Relaxed structures from a DFT study of AlMeCl2 adsorbed on bare TiN(100)

They can include metastable forms and reference structures, such as a clean host or a free molecule. Learned potentials proposed many of the starting structures, and made any amorphous part.

A slab (AlCCl2H3N52Ti52), relaxed in r2SCAN+rVV10 with the first 52 atoms held:
111
Lattice="10.77 0 0 0 10.77 0 0 0 27" pbc="T T F"
N 0 0 5
Ti 2.071 0.414 5
N 4.142 0.828 5
Ti 6.213 1.243 5
N 8.285 1.657 5
Ti 10.356 2.071 5
N 1.657 2.485 5
Ti 3.728 2.9 5
N 5.799 3.314 5
Ti 7.87 3.728 5
N 9.941 4.142 5
Ti 1.243 4.557 5
N 3.314 4.971 5
Ti 5.385 5.385 5
N 7.456 5.799 5
Ti 9.527 6.213 5
N 0.828 6.628 5
Ti 2.9 7.042 5
N 4.971 7.456 5
Ti 7.042 7.87 5
N 9.113 8.285 5
Ti 0.414 8.699 5
N 2.485 9.113 5
Ti 4.557 9.527 5
N 6.628 9.941 5
Ti 8.699 10.356 5
Ti 0 0 7.112
N 2.071 0.414 7.112
Ti 4.142 0.828 7.112
N 6.213 1.243 7.112
Ti 8.285 1.657 7.112
N 10.356 2.071 7.112
Ti 1.657 2.485 7.112
N 3.728 2.9 7.112
Ti 5.799 3.314 7.112
N 7.87 3.728 7.112
Ti 9.941 4.142 7.112
N 1.243 4.557 7.112
Ti 3.314 4.971 7.112
N 5.385 5.385 7.112
Ti 7.456 5.799 7.112
N 9.527 6.213 7.112
Ti 0.828 6.628 7.112
N 2.9 7.042 7.112
Ti 4.971 7.456 7.112
N 7.042 7.87 7.112
Ti 9.113 8.285 7.112
N 0.414 8.699 7.112
Ti 2.485 9.113 7.112
N 4.557 9.527 7.112
Ti 6.628 9.941 7.112
N 8.699 10.356 7.112
N 10.769 0.001 9.236
Ti 2.08 0.401 9.224
N 4.144 0.824 9.241
Ti 6.211 1.233 9.216
N 8.284 1.657 9.233
Ti 10.357 2.079 9.214
N 1.658 2.484 9.235
Ti 3.727 2.892 9.22
N 5.799 3.317 9.235
Ti 7.878 3.728 9.213
N 9.943 4.144 9.233
Ti 1.237 4.561 9.212
N 3.313 4.972 9.239
Ti 5.383 5.404 9.225
N 7.456 5.801 9.234
Ti 9.526 6.208 9.212
N 0.832 6.63 9.237
Ti 2.912 7.062 9.236
N 4.968 7.456 9.247
Ti 7.021 7.871 9.222
N 9.114 8.285 9.236
Ti 0.436 8.7 9.224
N 2.486 9.114 9.246
N 6.624 9.937 9.241
Ti 8.692 10.358 9.22
Ti 4.546 9.512 9.311
Ti 10.749 0.012 11.225
Ti 4.143 0.905 11.235
Ti 8.281 1.671 11.223
Ti 1.647 2.484 11.223
Ti 5.807 3.331 11.221
Ti 9.944 4.143 11.227
Ti 3.303 4.953 11.228
Ti 7.475 5.8 11.224
Ti 0.829 6.614 11.227
Ti 9.129 8.278 11.221
Ti 6.702 9.956 11.234
N 2.061 0.435 11.343
Ti 4.991 7.363 11.303
N 7.063 7.87 11.341
Ti 2.388 9.111 11.302
N 6.222 1.252 11.357
N 10.354 2.079 11.374
N 3.727 2.902 11.385
N 7.877 3.729 11.374
N 1.237 4.555 11.373
N 5.395 5.364 11.36
N 9.529 6.209 11.373
N 2.889 7.024 11.356
N 0.393 8.695 11.358
N 8.7 10.362 11.384
N 4.559 9.534 11.562
Al 4.474 9.419 13.449
Cl 5.181 7.396 13.945
Cl 2.334 9.273 13.941
H 6.472 0.111 14.201
H 5.003 1.072 14.181
C 5.396 0.074 14.408
H 5.28 10.69 15.485

A slab (AlCCl2H3N52Ti52), relaxed in r2SCAN+rVV10 with the first 52 atoms held:
111
Lattice="10.77 0 0 0 10.77 0 0 0 27" pbc="T T F"
N 0 0 5
Ti 2.071 0.414 5
N 4.142 0.828 5
Ti 6.213 1.243 5
N 8.285 1.657 5
Ti 10.356 2.071 5
N 1.657 2.485 5
Ti 3.728 2.9 5
N 5.799 3.314 5
Ti 7.87 3.728 5
N 9.941 4.142 5
Ti 1.243 4.557 5
N 3.314 4.971 5
Ti 5.385 5.385 5
N 7.456 5.799 5
Ti 9.527 6.213 5
N 0.828 6.628 5
Ti 2.9 7.042 5
N 4.971 7.456 5
Ti 7.042 7.87 5
N 9.113 8.285 5
Ti 0.414 8.699 5
N 2.485 9.113 5
Ti 4.557 9.527 5
N 6.628 9.941 5
Ti 8.699 10.356 5
Ti 0 0 7.112
N 2.071 0.414 7.112
Ti 4.142 0.828 7.112
N 6.213 1.243 7.112
Ti 8.285 1.657 7.112
N 10.356 2.071 7.112
Ti 1.657 2.485 7.112
N 3.728 2.9 7.112
Ti 5.799 3.314 7.112
N 7.87 3.728 7.112
Ti 9.941 4.142 7.112
N 1.243 4.557 7.112
Ti 3.314 4.971 7.112
N 5.385 5.385 7.112
Ti 7.456 5.799 7.112
N 9.527 6.213 7.112
Ti 0.828 6.628 7.112
N 2.9 7.042 7.112
Ti 4.971 7.456 7.112
N 7.042 7.87 7.112
Ti 9.113 8.285 7.112
N 0.414 8.699 7.112
Ti 2.485 9.113 7.112
N 4.557 9.527 7.112
Ti 6.628 9.941 7.112
N 8.699 10.356 7.112
N 0 0.001 9.24
Ti 2.087 0.416 9.228
N 4.145 0.831 9.25
Ti 10.339 2.071 9.228
N 1.653 2.485 9.236
Ti 3.736 2.888 9.218
N 5.802 3.308 9.242
Ti 7.871 3.708 9.218
N 9.941 4.142 9.233
Ti 1.243 4.564 9.212
N 3.314 4.969 9.232
Ti 5.383 5.377 9.218
N 7.456 5.799 9.233
Ti 9.536 6.211 9.211
N 0.829 6.63 9.232
Ti 2.892 7.046 9.211
N 4.97 7.456 9.234
Ti 7.041 7.887 9.221
N 9.113 8.288 9.232
Ti 0.413 8.695 9.212
N 2.488 9.117 9.239
Ti 4.566 9.547 9.236
N 6.626 9.94 9.236
Ti 8.68 10.369 9.236
Ti 6.216 1.228 9.305
N 8.281 1.653 9.25
Ti 1.633 2.497 11.224
Ti 5.793 3.386 11.232
Ti 9.941 4.162 11.224
Ti 3.303 4.966 11.22
Ti 7.462 5.813 11.218
Ti 0.832 6.63 11.226
Ti 4.958 7.43 11.221
Ti 9.136 8.279 11.218
Ti 2.488 9.105 11.229
Ti 0.016 10.762 11.229
Ti 4.048 0.843 11.29
Ti 8.369 1.687 11.294
N 3.717 2.921 11.335
N 7.873 3.748 11.337
Ti 6.643 9.833 11.27
N 2.056 0.414 11.382
N 10.367 2.083 11.381
N 1.242 4.566 11.372
N 5.381 5.384 11.382
N 9.534 6.215 11.373
N 2.894 7.041 11.373
N 7.049 7.845 11.361
N 0.416 8.693 11.374
N 4.545 9.511 11.36
N 8.715 10.346 11.363
N 6.212 1.238 11.516
Al 6.286 0.843 13.355
H 7.513 9.199 13.675
H 5.752 9.071 13.907
C 6.607 9.747 13.937
Cl 8.002 1.988 14.049
Cl 4.282 1.3 14.064
H 6.745 10.01 14.996

A slab (AlCCl2H3N52Ti52), relaxed in rev-vdW-DF2 with the first 52 atoms held:
111
Lattice="10.7851 0 0 0 10.7851 0 0 0 27.0378" pbc="T T F"
N 0 0 5.007
Ti 2.074 0.415 5.007
N 4.148 0.829 5.007
Ti 6.222 1.245 5.007
N 8.297 1.659 5.007
Ti 10.37 2.074 5.007
N 1.659 2.489 5.007
Ti 3.733 2.904 5.007
N 5.807 3.319 5.007
Ti 7.881 3.733 5.007
N 9.955 4.148 5.007
Ti 1.245 4.563 5.007
N 3.319 4.978 5.007
Ti 5.393 5.393 5.007
N 7.466 5.807 5.007
Ti 9.54 6.222 5.007
N 0.829 6.637 5.007
Ti 2.904 7.052 5.007
N 4.978 7.466 5.007
Ti 7.052 7.881 5.007
N 9.126 8.297 5.007
Ti 0.415 8.711 5.007
N 2.489 9.126 5.007
Ti 4.563 9.54 5.007
N 6.637 9.955 5.007
Ti 8.711 10.37 5.007
Ti 0 0 7.122
N 2.074 0.415 7.122
Ti 4.148 0.829 7.122
N 6.222 1.245 7.122
Ti 8.297 1.659 7.122
N 10.37 2.074 7.122
Ti 1.659 2.489 7.122
N 3.733 2.904 7.122
Ti 5.807 3.319 7.122
N 7.881 3.733 7.122
Ti 9.955 4.148 7.122
N 1.245 4.563 7.122
Ti 3.319 4.978 7.122
N 5.393 5.393 7.122
Ti 7.466 5.807 7.122
N 9.54 6.222 7.122
Ti 0.829 6.637 7.122
N 2.904 7.052 7.122
Ti 4.978 7.466 7.122
N 7.052 7.881 7.122
Ti 9.126 8.297 7.122
N 0.415 8.711 7.122
Ti 2.489 9.126 7.122
N 4.563 9.54 7.122
Ti 6.637 9.955 7.122
N 8.711 10.37 7.122
Ti 2.072 0.406 9.226
N 4.147 0.83 9.247
Ti 6.223 1.252 9.223
N 8.297 1.658 9.248
Ti 10.37 2.068 9.228
N 1.659 2.492 9.248
Ti 3.74 2.904 9.223
N 5.809 3.32 9.247
Ti 7.876 3.737 9.222
Ti 1.242 4.581 9.233
N 3.319 4.979 9.247
Ti 5.392 5.387 9.222
Ti 9.553 6.242 9.246
Ti 2.883 7.052 9.232
N 4.979 7.466 9.249
Ti 7.073 7.883 9.232
Ti 4.558 9.542 9.228
N 6.636 9.956 9.249
Ti 8.719 10.357 9.233
N 9.954 4.15 9.252
N 7.47 5.809 9.251
N 0.827 6.636 9.258
N 9.126 8.297 9.257
Ti 0.404 8.695 9.316
N 2.485 9.122 9.253
N 0.002 10.781 9.253
Ti -0.001 0.074 11.246
Ti 4.145 0.843 11.238
Ti 8.286 1.658 11.237
Ti 1.667 2.504 11.236
Ti 5.81 3.319 11.242
Ti 9.944 4.131 11.242
Ti 3.337 4.978 11.238
Ti 7.467 5.794 11.241
Ti 4.992 7.46 11.235
Ti 2.56 9.14 11.246
Ti 6.617 9.968 11.239
Ti 0.849 6.547 11.315
Ti 9.033 8.294 11.315
N 2.082 0.423 11.375
N 6.221 1.251 11.388
N 10.37 2.076 11.398
N 3.739 2.905 11.388
N 7.876 3.732 11.388
N 1.254 4.543 11.373
N 5.394 5.389 11.388
N 9.53 6.205 11.372
N 2.924 7.051 11.358
N 7.031 7.878 11.373
N 4.564 9.546 11.398
N 8.701 10.391 11.359
N 0.419 8.72 11.581
Al 0.339 8.596 13.483
Cl 1.029 6.546 13.958
Cl 8.966 8.455 13.959
H 0.902 0.226 14.258
H 2.368 10.017 14.255
C 1.286 9.998 14.469
H 1.168 9.821 15.551

A slab (AlCCl2H3N52Ti52), relaxed in vdW-DF2 with the first 52 atoms held:
111
Lattice="11.0371 0 0 0 11.0371 0 0 0 27.6696" pbc="T T F"
N 0 0 5.124
Ti 2.122 0.424 5.124
N 4.245 0.849 5.124
Ti 6.367 1.274 5.124
N 8.491 1.698 5.124
Ti 10.613 2.122 5.124
N 1.698 2.547 5.124
Ti 3.821 2.972 5.124
N 5.943 3.396 5.124
Ti 8.065 3.821 5.124
N 10.188 4.245 5.124
Ti 1.274 4.67 5.124
N 3.396 5.094 5.124
Ti 5.519 5.519 5.124
N 7.641 5.943 5.124
Ti 9.763 6.367 5.124
N 0.849 6.792 5.124
Ti 2.972 7.217 5.124
N 5.094 7.641 5.124
Ti 7.217 8.065 5.124
N 9.339 8.491 5.124
Ti 0.424 8.915 5.124
N 2.547 9.339 5.124
Ti 4.67 9.763 5.124
N 6.792 10.188 5.124
Ti 8.915 10.613 5.124
Ti 0 0 7.288
N 2.122 0.424 7.288
Ti 4.245 0.849 7.288
N 6.367 1.274 7.288
Ti 8.491 1.698 7.288
N 10.613 2.122 7.288
Ti 1.698 2.547 7.288
N 3.821 2.972 7.288
Ti 5.943 3.396 7.288
N 8.065 3.821 7.288
Ti 10.188 4.245 7.288
N 1.274 4.67 7.288
Ti 3.396 5.094 7.288
N 5.519 5.519 7.288
Ti 7.641 5.943 7.288
N 9.763 6.367 7.288
Ti 0.849 6.792 7.288
N 2.972 7.217 7.288
Ti 5.094 7.641 7.288
N 7.217 8.065 7.288
Ti 9.339 8.491 7.288
N 0.424 8.915 7.288
Ti 2.547 9.339 7.288
N 4.67 9.763 7.288
Ti 6.792 10.188 7.288
N 8.915 10.613 7.288
Ti 2.12 0.413 9.445
Ti 6.367 1.282 9.437
Ti 10.612 2.115 9.443
Ti 3.828 2.972 9.436
Ti 8.059 3.825 9.436
Ti 5.518 5.513 9.435
Ti 4.664 9.765 9.443
N 4.243 0.85 9.472
N 8.491 1.696 9.474
N 1.698 2.551 9.473
N 5.945 3.398 9.471
N 10.186 4.246 9.478
Ti 1.271 4.694 9.453
N 3.397 5.096 9.472
N 7.646 5.945 9.477
Ti 9.782 6.395 9.473
N 0.846 6.793 9.488
Ti 2.944 7.218 9.454
N 5.096 7.641 9.475
Ti 7.244 8.068 9.452
N 9.341 8.492 9.488
Ti 0.411 8.895 9.543
N 2.542 9.334 9.482
N 6.79 10.189 9.474
Ti 8.926 10.593 9.456
N 0.002 11.032 9.482
Ti 0.006 0.09 11.515
Ti 4.237 0.871 11.506
Ti 8.475 1.691 11.505
Ti 1.709 2.574 11.503
Ti 5.948 3.395 11.51
Ti 10.169 4.217 11.51
Ti 3.427 5.095 11.505
Ti 7.644 5.921 11.509
Ti 5.117 7.63 11.502
Ti 2.634 9.352 11.515
Ti 6.758 10.208 11.506
N 2.131 0.436 11.63
N 6.364 1.281 11.642
N 3.828 2.973 11.642
N 8.06 3.817 11.643
N 1.283 4.65 11.632
N 5.521 5.513 11.642
N 9.752 6.347 11.627
Ti 0.87 6.68 11.598
N 2.996 7.215 11.61
N 7.196 8.063 11.631
Ti 9.222 8.495 11.597
N 8.901 10.635 11.611
N 10.612 2.122 11.654
N 4.667 9.77 11.653
N 0.435 8.934 11.908
Al 0.353 8.813 13.822
Cl 1.058 6.739 14.305
Cl 9.203 8.669 14.305
H 0.888 0.175 14.66
H 2.355 10.239 14.662
C 1.277 10.207 14.859
H 1.147 10.015 15.929
